Relaxed structures: R-3m PdCoO2(01-12) on Pm-3m Ti3InN(100)

2 cells of PdCoO2(01-12) on 2 of Ti3InN(100), with [01-1-1] along [011]; the film is strained by +4.9% and −3.6% in the plane and +0.0% along its normal. The learned potential PET-MAD placed the film on the substrate, for up to three pairs of terminations. DFT then relaxed up to 6 Å on each side of the interface, with the rest of the substrate held and the rest of the film rigid, and the same atoms of each slab alone.

The interface (10 Co, 6 In, 6 N, 20 O, 10 Pd and 18 Ti atoms), relaxed in r2SCAN+rVV10:
70
Lattice="4.1785 4.1785 0 -4.1785 4.1785 0 0 0 36" pbc="T T F"
In -0.001 4.176 6.529
In -0.001 8.355 6.529
Ti -2.09 2.089 6.717
Ti 2.088 2.089 6.717
Ti -0.004 2.088 8.646
Ti -2.088 4.18 8.65
Ti 2.091 4.18 8.65
Ti -0.004 6.267 8.646
N 2.086 2.091 8.77
N 2.086 6.269 8.77
In 0.001 0.003 10.796
Ti -2.086 2.092 10.806
Ti 2.092 2.092 10.806
In 0.001 4.181 10.796
N -2.08 2.101 12.858
Ti 0.01 2.092 12.921
N 2.097 2.1 12.851
Ti -2.075 4.191 12.921
Ti 2.09 4.188 12.897
Ti 0.006 6.284 12.896
Ti 2.112 2.114 14.922
Ti 2.085 6.269 14.929
In 0.003 0.007 15.076
In 0.015 4.199 15.07
N 2.045 2.054 16.845
N -2.023 2.161 16.857
Ti 0.039 2.096 17.359
Ti -2.058 4.229 17.363
Ti 2.064 4.17 17.357
Ti -0.007 6.285 17.366
O 3.104 3.121 18.814
O 0.967 5.161 18.798
Pd 0.275 0.288 19.448
Pd -1.839 2.354 19.543
Co 1.247 3.371 19.459
Co -0.822 5.442 19.457
O 1.603 1.618 20.058
O -0.493 3.702 20.096
O 1.706 3.802 21.365
O -0.391 5.899 21.367
Co 1.988 2.003 21.897
Co -0.096 4.097 21.904
Pd 3.033 5.123 21.934
Pd 0.93 7.225 21.936
O 0.188 2.293 22.454
O -1.901 4.382 22.454
O 2.357 2.372 23.704
O 0.269 4.462 23.71
Co 0.557 2.662 24.258
Pd 3.692 3.703 24.259
Co -1.532 4.751 24.258
Pd 1.603 5.792 24.259
O 0.848 0.862 24.8
O -1.242 2.951 24.8
O 0.928 3.032 26.061
O -1.161 5.121 26.061
Co 1.22 1.237 26.616
Co -0.869 3.326 26.616
Pd 2.267 4.369 26.588
Pd 0.177 6.458 26.588
O -0.577 1.528 27.144
O -2.666 3.617 27.144
O 1.574 1.591 28.445
O -0.515 3.68 28.445
Co -0.278 1.828 28.934
Pd 2.945 2.962 28.876
Co -2.368 3.917 28.934
Pd 0.856 5.051 28.876
O 0.07 0.087 29.495
O -2.019 2.176 29.495

The strained slab of R-3m PdCoO2(01-12) alone (10 Co, 20 O and 10 Pd atoms), relaxed in r2SCAN+rVV10:
40
Lattice="4.1785 4.1785 0 -4.1785 4.1785 0 0 0 24" pbc="T T F"
O 3.161 3.181 6.759
O 1.072 5.27 6.76
Co 1.416 3.525 7.319
Co -0.673 5.614 7.319
Pd 0.289 0.308 7.374
Pd -1.8 2.398 7.374
O 1.655 1.675 7.828
O -0.434 3.764 7.827
O 1.72 3.828 9.111
O -0.369 5.917 9.111
Co 2.009 2.028 9.641
Co -0.081 4.117 9.641
Pd 3.052 5.16 9.665
Pd 0.963 7.249 9.665
O 0.208 2.317 10.197
O -1.881 4.406 10.197
O 2.381 2.399 11.455
O 0.291 4.489 11.455
Co 0.581 2.69 12.002
Pd 3.716 3.731 12.003
Co -1.508 4.779 12.002
Pd 1.627 5.82 12.003
O 0.872 0.89 12.544
O -1.217 2.979 12.544
O 0.953 3.06 13.805
O -1.137 5.149 13.805
Pd 2.291 4.397 14.332
Pd 0.202 6.486 14.332
Co 1.244 1.265 14.36
Co -0.845 3.354 14.36
O -0.552 1.556 14.888
O -2.642 3.646 14.888
O 1.599 1.619 16.189
O -0.491 3.708 16.189
Pd 2.97 2.99 16.62
Pd 0.881 5.08 16.62
Co -0.254 1.856 16.678
Co -2.343 3.945 16.678
O 0.094 0.115 17.239
O -1.995 2.204 17.239

The interface (10 Co, 6 In, 6 N, 20 O, 10 Pd and 18 Ti atoms), relaxed in r2SCAN+rVV10:
70
Lattice="4.1785 4.1785 0 -4.1785 4.1785 0 0 0 35.84" pbc="T T F"
N -2.089 6.265 6.545
N 2.089 6.265 6.545
Ti -0.004 2.089 6.798
Ti -2.093 4.175 6.8
Ti 2.086 4.175 6.8
Ti -0.004 6.267 6.798
Ti 2.086 2.091 8.774
In -0.003 4.18 8.788
In 4.176 4.18 8.788
Ti 2.086 6.269 8.774
Ti -0.008 2.086 10.854
N 2.084 2.092 10.879
Ti -2.09 4.182 10.855
Ti 2.089 4.182 10.855
Ti -0.008 6.265 10.854
N 2.084 6.27 10.879
In -0.001 4.176 12.944
In 0.002 0.001 12.97
Ti -2.086 6.269 12.954
Ti 2.089 6.266 12.964
Ti -0.003 2.127 15.049
Ti -2.048 4.172 15.049
Ti 2.06 4.173 15.041
Ti -0.002 6.235 15.042
N -2.092 6.262 15.077
N 2.084 6.259 15.1
In -0.005 8.348 16.906
In 0.031 4.205 17.195
Ti -2.047 6.306 17.216
Ti -2.066 2.107 17.259
O 2.968 5.182 18.724
O 1.009 7.14 18.724
Co -0.867 7.483 19.257
Pd 0.212 2.284 19.38
Pd -1.888 4.384 19.38
Co 1.198 5.37 19.376
O 1.58 3.599 19.947
O -0.573 5.752 19.947
O 1.647 5.818 21.213
O -0.431 7.918 21.226
Pd -1.203 2.968 21.785
Co 1.951 4.014 21.755
Pd -3.292 5.057 21.79
Co -0.157 6.123 21.755
O 0.137 4.309 22.308
O -1.948 6.402 22.313
O 2.31 4.394 23.563
O 0.223 6.481 23.564
Pd -0.533 1.545 24.114
Pd -2.623 3.634 24.114
Co 0.51 4.683 24.112
Co -1.579 6.772 24.112
O 0.801 2.882 24.654
O -1.288 4.972 24.654
O 0.882 5.053 25.915
O -1.208 7.142 25.915
Pd -1.959 2.211 26.442
Pd -4.048 4.3 26.442
Co 1.174 3.257 26.471
Co -0.916 5.347 26.471
O -0.623 3.549 26.999
O -2.712 5.638 26.999
O 1.528 3.611 28.3
O -0.561 5.7 28.3
Pd 2.899 4.983 28.73
Pd 0.81 7.072 28.73
Co -0.325 3.848 28.788
Co -2.414 5.937 28.788
O 0.023 2.107 29.35
O -2.066 4.197 29.35
